Relaxed structures: P-3m1 SrMg2Bi2(0001) on P41212 SiO2(101)

2 cells of SrMg2Bi2(0001) on 1 of SiO2(101), with [11-20] along [010]; the film is strained by +3.3% and +1.8% in the plane and −1.5% along its normal. The learned potential PET-MAD placed the film on the substrate, for up to three pairs of terminations. DFT then relaxed up to 6 Å on each side of the interface, with the rest of the substrate held and the rest of the film rigid, and the same atoms of each slab alone.

The interface (12 Bi, 12 Mg, 40 O, 20 Si and 6 Sr atoms), relaxed in r2SCAN+rVV10:
90
Lattice="4.9536 0 0 0 8.4577 0 0 0 56" pbc="T T F"
O 3.907 5.023 7
Si 4.208 5.911 8.215
O 3.921 7.579 8.153
O 0.823 5.942 8.755
O 2.117 0.856 8.966
O 4.556 1.629 8.965
Si 1.109 2.041 9.073
Si 3.637 0.254 9.201
O 1.571 3.469 9.418
O 3.326 5.465 9.577
Si 1.78 5.123 9.709
O 3.789 8.297 10.743
O 1.321 5.317 11.235
Si 3.987 0.318 12.281
O 3.653 1.9 12.283
O 0.569 0.077 12.713
Si 0.964 4.868 12.723
O 4.385 4.381 12.817
O 1.908 3.646 13.19
Si 3.441 3.158 13.283
O 3.046 7.95 13.293
O 1.174 6.131 13.703
Si 1.513 7.708 13.727
O 3.779 2.687 14.788
O 1.302 8.242 15.233
Si 3.989 3.22 16.294
O 3.651 4.797 16.319
O 0.569 2.978 16.728
Si 0.964 7.77 16.739
O 4.385 7.282 16.832
O 1.908 6.547 17.205
O 3.046 2.393 17.309
Si 3.441 6.06 17.298
O 1.174 0.575 17.718
Si 1.513 2.152 17.742
O 3.779 5.588 18.803
O 1.302 2.685 19.249
Si 3.989 6.121 20.309
O 3.651 7.698 20.334
O 0.569 5.88 20.743
O 4.385 1.726 20.847
Si 0.964 2.213 20.754
O 1.908 0.991 21.22
Si 3.441 0.503 21.313
O 3.046 5.295 21.324
O 1.177 3.466 21.722
Si 1.507 5.038 21.766
O 3.884 0.121 22.797
O 1.244 5.427 23.318
Si 4.4 0.179 24.31
O 0.999 8.178 24.384
O 2.328 3.477 24.774
Si 1.258 4.687 24.77
O 4.211 1.631 24.991
O 3.507 7.537 25.075
O 4.774 4.158 25.242
Si 1.953 7.515 25.515
Si 3.652 3.034 25.642
O 1.689 5.893 25.804
O 1.75 8.123 26.958
Mg 2.134 6.226 27.94
Mg 0.668 0.943 27.961
Bi 3.015 2.91 28.223
Bi 4.686 6.982 29.319
Sr 4.874 4.152 30.896
Sr 2.325 8.27 31.112
Bi 4.832 1.266 32.975
Bi 2.355 5.495 32.975
Mg 2.357 2.669 33.898
Mg 4.834 6.898 33.898
Mg 4.837 1.268 35.911
Mg 2.36 5.496 35.911
Bi 2.358 2.672 36.834
Bi 4.835 6.901 36.834
Sr 4.833 4.082 38.817
Sr 2.357 8.311 38.817
Bi 4.832 1.266 40.794
Bi 2.355 5.495 40.794
Mg 2.357 2.669 41.716
Mg 4.834 6.898 41.716
Mg 4.837 1.268 43.73
Mg 2.36 5.496 43.73
Bi 2.358 2.672 44.653
Bi 4.835 6.901 44.653
Sr 4.838 4.077 46.652
Sr 2.361 8.306 46.652
Bi 4.832 1.262 48.738
Bi 2.355 5.491 48.738
Mg 2.353 2.665 49.234
Mg 4.83 6.894 49.234

The strained slab of P-3m1 SrMg2Bi2(0001) alone (12 Bi, 12 Mg and 6 Sr atoms), relaxed in r2SCAN+rVV10:
30
Lattice="4.9536 0 0 0 8.4577 0 0 0 34.56" pbc="T T F"
Mg 0.024 1.26 6.827
Mg 2.5 5.489 6.828
Bi 2.501 2.657 7.349
Bi 0.024 6.887 7.35
Sr 0.025 4.075 9.474
Sr 2.502 8.304 9.474
Bi 0.024 1.251 11.44
Bi 2.501 5.48 11.44
Mg 2.503 2.655 12.362
Mg 0.026 6.883 12.362
Mg 0.03 1.253 14.376
Mg 2.506 5.482 14.376
Bi 2.504 2.657 15.299
Bi 0.027 6.886 15.299
Sr 0.026 4.067 17.281
Sr 2.503 8.296 17.281
Bi 0.024 1.251 19.259
Bi 2.501 5.48 19.259
Mg 2.503 2.655 20.181
Mg 0.026 6.883 20.181
Mg 0.03 1.253 22.195
Mg 2.506 5.482 22.195
Bi 2.504 2.657 23.117
Bi 0.027 6.886 23.117
Sr 0.03 4.063 25.117
Sr 2.507 8.291 25.117
Bi 0.024 1.248 27.203
Bi 2.501 5.477 27.203
Mg 2.499 2.65 27.698
Mg 0.022 6.879 27.698
